Relaxed structures from a DFT study of Ta in place of Hf at the 180° domain wall on (100) in polar orthorhombic (Pca21) Hf0.5Zr0.5O2

They can include metastable forms and reference structures, such as a clean host or a free molecule. Learned potentials proposed many of the starting structures, and made any amorphous part.

The defect with the wall at one place (Hf31O128TaZr32, charge +1), relaxed in r2SCAN+rVV10:
192
Lattice="5.0629 5.039 0 -5.0629 5.039 0 -0.0854 -0.0874 41.9046" pbc="T T T"
Hf -4.948 4.933 0.159
Hf 0.115 4.933 0.159
O -2.821 5.783 0.578
O 2.241 5.783 0.578
O -1.219 3.43 1.247
O -1.22 8.469 1.247
O 1.297 3.592 1.357
O 1.297 8.632 1.357
O -0.466 0.803 1.917
O -0.465 5.841 1.917
Zr -2.409 4.907 2.439
Zr 2.654 4.907 2.439
Hf 0.08 2.569 2.771
Hf 0.08 7.609 2.771
O -3.092 6.655 3.226
O 1.971 6.655 3.226
O -1.157 3.944 3.849
O 3.906 3.944 3.849
O -3.709 3.932 3.991
O 1.354 3.932 3.991
O -0.583 1.569 4.513
O -0.583 6.608 4.513
Zr -2.439 2.561 5.051
Zr -2.439 7.6 5.051
Hf 0.092 4.901 5.39
Hf 0.092 9.94 5.39
O -3.132 5.879 5.883
O 1.931 5.879 5.883
O -1.167 3.535 6.455
O -1.167 8.573 6.456
O 1.35 3.536 6.624
O 1.35 8.575 6.624
O -0.594 0.866 7.139
O -0.594 5.905 7.139
Zr -2.442 4.913 7.675
Zr 2.621 4.914 7.675
Hf 0.084 2.569 8.01
Hf 0.084 7.608 8.01
O -3.143 6.629 8.521
O 1.92 6.629 8.521
O -1.172 3.934 9.078
O 3.891 3.935 9.079
O -3.718 3.938 9.253
O 1.344 3.939 9.252
O -0.604 1.567 9.767
O -0.604 6.606 9.767
Zr -2.45 2.561 10.298
Zr -2.45 7.6 10.298
Hf 0.079 4.905 10.633
Hf 0.079 9.944 10.633
O -3.152 5.887 11.153
O 1.911 5.886 11.153
O -1.178 3.544 11.704
O -1.178 8.583 11.706
O 1.339 3.536 11.881
O 1.339 8.576 11.881
O -0.611 0.871 12.397
O -0.611 5.911 12.397
Zr -2.456 4.918 12.921
Zr 2.607 4.918 12.921
Hf 0.072 2.573 13.256
Hf 0.072 7.612 13.256
O -3.158 6.631 13.784
O 1.905 6.632 13.782
O -1.184 3.934 14.332
O 3.878 3.935 14.336
O -3.731 3.945 14.509
O 1.332 3.946 14.506
O -0.615 1.57 15.029
O -0.616 6.611 15.028
Zr -2.462 2.563 15.543
Zr -2.463 7.602 15.543
Hf 0.066 4.908 15.879
Hf 0.066 9.944 15.882
O -3.163 5.888 16.413
O 1.901 5.887 16.411
O -1.192 3.549 16.958
O -1.192 8.585 16.97
O 1.325 3.534 17.126
O 1.324 8.576 17.137
O -0.618 0.866 17.665
O -0.614 5.91 17.665
Zr -2.47 4.92 18.168
Zr 2.591 4.921 18.164
Hf 0.061 2.576 18.495
Hf 0.061 7.62 18.511
O -3.161 6.639 19.039
O 1.903 6.645 19.035
O -1.196 3.932 19.578
O 3.857 3.94 19.612
O 1.314 3.95 19.732
O -3.749 3.948 19.768
O -0.602 1.593 20.309
O -0.623 6.62 20.305
Zr -2.461 2.568 20.793
Zr -2.483 7.595 20.793
Hf 0.076 4.907 21.096
Hf 0.04 9.945 21.139
O -3.153 5.841 21.642
O 1.947 5.846 21.606
O -1.217 3.639 22.212
O 1.306 3.525 22.32
O -1.193 8.566 22.265
O 1.262 8.52 22.378
O -0.584 0.857 22.97
O -0.477 5.983 22.981
Zr -2.518 4.927 23.43
Zr 2.544 4.942 23.412
Hf 0.092 2.601 23.737
Ta 0.067 7.643 23.758
O -2.909 6.773 24.123
O 2.05 6.809 24.115
O 3.769 3.784 24.818
O -1.326 3.811 24.858
O -3.894 4.126 24.865
O 1.202 4.163 24.889
O 0.048 6.773 25.528
O 0.165 1.722 25.599
Zr -2.696 2.59 26.046
Zr 2.361 2.558 26.04
Hf -0.164 4.894 26.361
Hf 4.901 4.927 26.363
O -2.151 5.79 26.738
O 2.928 5.807 26.696
O 1.114 3.488 27.434
O 1.114 8.528 27.418
O -1.397 3.549 27.539
O -1.405 8.594 27.533
O 0.468 0.814 28.1
O 0.485 5.882 28.055
Zr -2.698 4.895 28.648
Zr 2.365 4.892 28.637
Hf -0.151 2.557 28.979
Hf -0.156 7.602 28.973
O -2.014 6.637 29.402
O 3.043 6.637 29.394
O -3.961 3.933 30.021
O 1.104 3.941 30.019
O -1.411 3.92 30.172
O 3.651 3.924 30.169
O 0.525 1.563 30.691
O 0.522 6.596 30.679
Zr -2.685 2.553 31.261
Zr 2.381 2.557 31.264
Hf -0.148 4.897 31.598
Hf 4.915 4.897 31.598
O -1.99 5.87 32.052
O 3.072 5.868 32.05
O 1.112 3.525 32.635
O 1.112 8.563 32.634
O -1.404 3.53 32.799
O -1.403 8.569 32.799
O 0.536 0.859 33.314
O 0.538 5.901 33.311
Zr -2.672 4.902 33.885
Zr 2.391 4.903 33.886
Hf -0.142 2.559 34.219
Hf -0.142 7.598 34.22
O -1.981 6.627 34.686
O 3.081 6.627 34.686
O -3.944 3.929 35.259
O 1.119 3.93 35.259
O -1.396 3.932 35.422
O 3.667 3.932 35.422
O 0.54 1.561 35.949
O 0.541 6.599 35.948
Zr -2.667 2.558 36.505
Zr 2.396 2.558 36.505
Hf -0.133 4.898 36.844
Hf -0.133 9.937 36.844
O -1.982 5.865 37.314
O 3.081 5.865 37.314
O 1.129 3.536 37.89
O 1.129 8.575 37.89
O -1.392 3.515 38.025
O -1.392 8.554 38.025
O 0.507 0.835 38.609
O 0.507 5.875 38.609
Zr -2.638 4.899 39.121
Zr 2.425 4.899 39.121
Hf -0.157 2.567 39.456
Hf -0.157 7.605 39.456
O -2.113 6.703 39.904
O 2.95 6.703 39.904
O -3.853 3.848 40.526
O 1.21 3.848 40.526
O -1.309 4.061 40.625
O 3.754 4.061 40.625
O 0.18 1.654 41.262
O 0.179 6.693 41.262
Zr -2.638 2.52 41.737
Zr 2.425 2.52 41.737

The defect with the wall at one place (Hf31O128TaZr32, charge +1), relaxed in r2SCAN+rVV10:
192
Lattice="5.0629 5.039 0 -5.0629 5.039 0 -0.0854 -0.0874 41.9046" pbc="T T T"
Hf -4.949 4.939 0.159
Hf 0.114 4.939 0.159
O -2.823 5.787 0.579
O 2.239 5.787 0.579
O -1.222 3.432 1.246
O -1.222 8.471 1.246
O 1.294 3.596 1.358
O 1.294 8.635 1.358
O -0.469 0.805 1.916
O -0.469 5.843 1.917
Zr -2.41 4.907 2.439
Zr 2.652 4.907 2.439
Hf 0.078 2.571 2.771
Hf 0.078 7.61 2.771
O -3.096 6.655 3.226
O 1.967 6.655 3.226
O -1.161 3.943 3.849
O 3.902 3.943 3.849
O -3.712 3.931 3.991
O 1.351 3.931 3.991
O -0.586 1.567 4.512
O -0.586 6.606 4.512
Zr -2.443 7.596 5.05
Zr -2.443 2.557 5.05
Hf 0.089 4.898 5.389
Hf 0.089 9.937 5.389
O -3.134 5.875 5.883
O 1.929 5.875 5.883
O -1.17 3.529 6.455
O -1.17 8.568 6.455
O 1.347 3.53 6.623
O 1.347 8.569 6.623
O -0.598 0.86 7.139
O -0.598 5.899 7.139
Zr -2.445 4.906 7.674
Zr 2.618 4.906 7.674
Hf 0.082 2.562 8.009
Hf 0.082 7.601 8.009
O -3.146 6.62 8.52
O 1.917 6.62 8.52
O -1.175 3.925 9.077
O 3.888 3.925 9.078
O -3.721 3.929 9.252
O 1.342 3.929 9.252
O -0.606 1.556 9.766
O -0.606 6.595 9.766
Zr -2.452 2.549 10.297
Zr -2.452 7.588 10.297
Hf 0.077 4.894 10.631
Hf 0.076 9.933 10.632
O -3.154 5.874 11.152
O 1.909 5.874 11.152
O -1.179 3.53 11.703
O -1.179 8.569 11.704
O 1.337 3.523 11.879
O 1.337 8.562 11.88
O -0.613 0.857 12.395
O -0.613 5.896 12.395
Zr -2.456 4.902 12.92
Zr 2.606 4.902 12.92
Hf 0.072 2.557 13.255
Hf 0.071 7.596 13.255
O -3.16 6.614 13.783
O 1.903 6.614 13.782
O -1.185 3.917 14.331
O 3.878 3.917 14.334
O -3.731 3.926 14.509
O 1.332 3.927 14.506
O -0.617 1.55 15.026
O -0.617 6.591 15.025
Zr -2.463 2.542 15.542
Zr -2.463 7.582 15.542
Hf 0.066 4.889 15.877
Hf 0.066 9.925 15.88
O -3.165 5.869 16.414
O 1.9 5.868 16.412
O -1.19 3.527 16.956
O -1.19 8.562 16.967
O 1.327 3.514 17.128
O 1.326 8.555 17.14
O -0.623 0.845 17.657
O -0.618 5.889 17.658
Zr -2.467 4.896 18.167
Zr 2.594 4.897 18.164
Hf 0.06 2.552 18.492
Hf 0.06 7.594 18.51
O -3.169 6.609 19.042
O 1.897 6.613 19.038
O -1.194 3.906 19.577
O 3.86 3.914 19.609
O 1.315 3.922 19.744
O -3.742 3.916 19.776
O -0.614 1.556 20.286
O -0.632 6.584 20.289
Zr -2.461 2.535 20.792
Zr -2.484 7.564 20.792
Hf 0.068 4.879 21.101
Hf 0.045 9.922 21.135
O 1.914 5.84 21.631
O -3.162 5.829 21.661
O -1.214 3.587 22.207
O 1.311 3.509 22.349
O -1.183 8.522 22.253
O 1.27 8.509 22.414
O -0.648 0.856 22.903
O -0.572 5.976 22.946
Zr -2.508 4.891 23.448
Zr 2.562 4.904 23.411
Hf 0.049 2.563 23.758
Ta 0.038 7.598 23.769
O -3.161 6.639 24.242
O 1.833 6.669 24.207
O 3.869 3.848 24.768
O -1.223 3.915 24.821
O -3.796 3.929 24.925
O 1.304 3.955 24.933
O -0.487 6.669 25.516
O -0.564 1.583 25.557
Zr 2.56 2.547 26.048
Zr -2.508 2.543 26.06
Hf -4.973 4.887 26.385
Hf 0.076 4.868 26.372
O -2.845 5.719 26.716
O 2.166 5.728 26.723
O 1.198 3.328 27.487
O -1.313 3.64 27.483
O 1.203 8.366 27.503
O -1.312 8.709 27.466
O 0.211 0.73 28.208
O 0.148 5.771 28.196
Zr -2.687 4.9 28.669
Zr 2.357 4.901 28.664
Hf -0.148 2.562 28.99
Hf -0.154 7.609 28.99
O -2.127 6.711 29.357
O 2.951 6.694 29.354
O 1.117 3.982 30.05
O -3.941 3.982 30.057
O -1.397 3.924 30.169
O 3.664 3.931 30.162
O 0.484 1.613 30.726
O 0.489 6.647 30.713
Zr -2.688 2.579 31.269
Zr 2.374 2.579 31.269
Hf -0.148 4.915 31.604
Hf 4.916 4.915 31.602
O -2.009 5.876 32.034
O 3.053 5.875 32.035
O 1.112 3.54 32.65
O 1.113 8.577 32.651
O -1.403 3.549 32.799
O -1.403 8.587 32.797
O 0.527 0.87 33.324
O 0.527 5.911 33.321
Zr -2.675 4.917 33.888
Zr 2.388 4.918 33.887
Hf -0.142 2.576 34.224
Hf -0.142 7.616 34.224
O -1.988 6.646 34.682
O 3.075 6.646 34.682
O -3.943 3.946 35.267
O 1.12 3.946 35.266
O -1.396 3.947 35.423
O 3.667 3.947 35.422
O 0.536 1.578 35.954
O 0.536 6.616 35.953
Zr -2.668 2.571 36.507
Zr 2.395 2.571 36.506
Hf -0.133 4.911 36.846
Hf 4.93 4.911 36.846
O -1.985 5.876 37.314
O 3.078 5.876 37.314
O 1.128 3.546 37.893
O 1.128 8.585 37.893
O -1.392 3.526 38.025
O -1.392 8.565 38.025
O 0.506 0.845 38.611
O 0.506 5.884 38.611
Zr -2.639 4.907 39.122
Zr 2.424 4.907 39.122
Hf -0.158 2.576 39.458
Hf -0.158 7.614 39.458
O -2.114 6.711 39.904
O 2.949 6.711 39.905
O -3.854 3.855 40.526
O 1.209 3.855 40.526
O -1.31 4.068 40.626
O 3.753 4.068 40.626
O 0.18 1.66 41.263
O 0.179 6.699 41.263
Zr -2.641 2.524 41.737
Zr 2.422 2.524 41.737

The defect with the wall at one place (Hf31O128TaZr32, charge +1), relaxed in r2SCAN+rVV10:
192
Lattice="5.0629 5.039 0 -5.0629 5.039 0 -0.0854 -0.0874 41.9046" pbc="T T T"
Hf -4.948 4.934 0.16
Hf 0.115 4.934 0.16
O -2.822 5.784 0.579
O 2.241 5.783 0.579
O -1.219 3.431 1.248
O -1.219 8.469 1.247
O 1.297 3.593 1.359
O 1.297 8.632 1.359
O -0.466 0.802 1.918
O -0.466 5.841 1.918
Zr -2.408 4.906 2.44
Zr 2.655 4.906 2.44
Hf 0.081 2.569 2.772
Hf 0.081 7.608 2.772
O -3.092 6.654 3.227
O 1.971 6.654 3.227
O -1.157 3.943 3.85
O 3.906 3.943 3.85
O -3.709 3.931 3.992
O 1.354 3.931 3.992
O -0.583 1.568 4.514
O -0.583 6.607 4.514
Zr -2.439 2.559 5.051
Zr -2.439 7.598 5.051
Hf 0.092 4.899 5.39
Hf 0.092 9.938 5.39
O -3.131 5.877 5.884
O 1.932 5.877 5.883
O -1.166 3.532 6.456
O -1.166 8.571 6.456
O 1.351 3.534 6.624
O 1.351 8.573 6.624
O -0.593 0.863 7.14
O -0.593 5.902 7.14
Zr -2.441 4.911 7.675
Zr 2.622 4.911 7.675
Hf 0.086 2.566 8.01
Hf 0.086 7.605 8.01
O -3.142 6.626 8.521
O 1.921 6.626 8.521
O -1.17 3.931 9.078
O 3.893 3.931 9.079
O -3.716 3.935 9.253
O 1.346 3.935 9.252
O -0.602 1.563 9.767
O -0.602 6.602 9.767
Zr -2.447 2.556 10.298
Zr -2.448 7.596 10.298
Hf 0.081 4.902 10.632
Hf 0.081 9.941 10.632
O -3.15 5.883 11.153
O 1.913 5.882 11.152
O -1.175 3.539 11.704
O -1.175 8.578 11.705
O 1.342 3.532 11.88
O 1.342 8.572 11.881
O -0.609 0.867 12.396
O -0.608 5.906 12.396
Zr -2.453 4.913 12.92
Zr 2.61 4.912 12.92
Hf 0.075 2.568 13.255
Hf 0.075 7.607 13.255
O -3.156 6.625 13.783
O 1.907 6.625 13.782
O -1.181 3.929 14.331
O 3.882 3.93 14.334
O -3.727 3.937 14.51
O 1.336 3.939 14.507
O -0.614 1.563 15.025
O -0.614 6.604 15.025
Zr -2.459 2.556 15.543
Zr -2.459 7.596 15.543
Hf 0.069 4.903 15.877
Hf 0.069 9.939 15.879
O -3.163 5.884 16.414
O 1.901 5.883 16.412
O -1.187 3.542 16.956
O -1.187 8.577 16.967
O 1.331 3.53 17.13
O 1.33 8.571 17.141
O -0.622 0.862 17.654
O -0.617 5.906 17.656
Zr -2.464 4.913 18.168
Zr 2.597 4.914 18.165
Hf 0.062 2.569 18.491
Hf 0.062 7.61 18.509
O -3.169 6.624 19.043
O 1.897 6.628 19.039
O -1.191 3.924 19.577
O 3.863 3.931 19.607
O 1.318 3.938 19.749
O -3.739 3.932 19.779
O -0.618 1.572 20.277
O -0.635 6.601 20.283
Zr -2.458 2.553 20.792
Zr -2.482 7.583 20.794
Hf 0.068 4.901 21.102
Hf 0.045 9.942 21.133
O 1.907 5.865 21.634
O -3.168 5.854 21.665
O -1.213 3.607 22.208
O -1.183 8.546 22.249
O 1.314 3.535 22.362
O 1.271 8.532 22.424
O -0.658 0.89 22.879
O -0.587 6.006 22.926
Zr -2.512 4.913 23.448
Zr 2.565 4.932 23.414
Hf 0.046 2.585 23.759
Ta 0.032 7.616 23.77
O 1.8 6.669 24.225
O -3.188 6.638 24.264
O 3.881 3.889 24.759
O -1.21 3.964 24.822
O -3.788 3.931 24.954
O 1.32 3.958 24.968
O -0.668 1.566 25.492
O -0.571 6.663 25.476
Zr -2.495 2.582 26.071
Zr 2.572 2.581 26.061
Hf -5.008 4.932 26.401
Hf 0.058 4.913 26.396
O -3.132 5.857 26.826
O 1.927 5.864 26.833
O -1.221 3.567 27.436
O -1.221 8.622 27.415
O 1.29 3.527 27.548
O 1.294 8.57 27.557
O -0.514 0.84 28.186
O -0.528 5.89 28.163
Zr -2.496 4.931 28.681
Zr 2.568 4.934 28.677
Hf 0.084 2.604 29.006
Hf 0.084 7.643 29.002
O -2.875 6.791 29.347
O 2.191 6.79 29.35
O -1.31 3.83 30.106
O 3.753 3.826 30.1
O -3.858 4.154 30.125
O 1.205 4.156 30.119
O 0.184 1.717 30.841
O 0.182 6.753 30.833
Zr -2.697 2.579 31.291
Zr 2.366 2.578 31.288
Hf -0.146 4.916 31.615
Hf 4.917 4.916 31.614
O -2.117 5.817 31.985
O 2.946 5.816 31.984
O 1.124 3.5 32.681
O 1.123 8.538 32.682
O -1.394 3.552 32.792
O -1.394 8.59 32.791
O 0.488 0.828 33.353
O 0.488 5.868 33.352
Zr -2.683 4.9 33.892
Zr 2.38 4.899 33.891
Hf -0.144 2.566 34.226
Hf -0.145 7.605 34.226
O -2.008 6.644 34.663
O 3.055 6.644 34.663
O -3.945 3.938 35.279
O 1.118 3.938 35.279
O -1.398 3.934 35.421
O 3.665 3.934 35.421
O 0.525 1.573 35.961
O 0.525 6.611 35.961
Zr -2.672 2.561 36.507
Zr 2.391 2.561 36.507
Hf -0.134 4.899 36.848
Hf -0.134 9.938 36.848
O -1.991 5.864 37.309
O 3.072 5.864 37.309
O 1.128 3.535 37.898
O 1.128 8.574 37.898
O -1.393 3.516 38.025
O -1.393 8.555 38.025
O 0.501 0.833 38.614
O 0.501 5.872 38.614
Zr -2.639 4.899 39.123
Zr 2.424 4.899 39.123
Hf -0.158 2.568 39.459
Hf -0.158 7.607 39.459
O -2.116 6.704 39.903
O 2.946 6.704 39.903
O -3.853 3.849 40.529
O 1.21 3.849 40.529
O -1.31 4.062 40.626
O 3.753 4.062 40.626
O 0.176 1.655 41.265
O 0.177 6.694 41.265
Zr -2.638 2.52 41.738
Zr 2.425 2.52 41.738
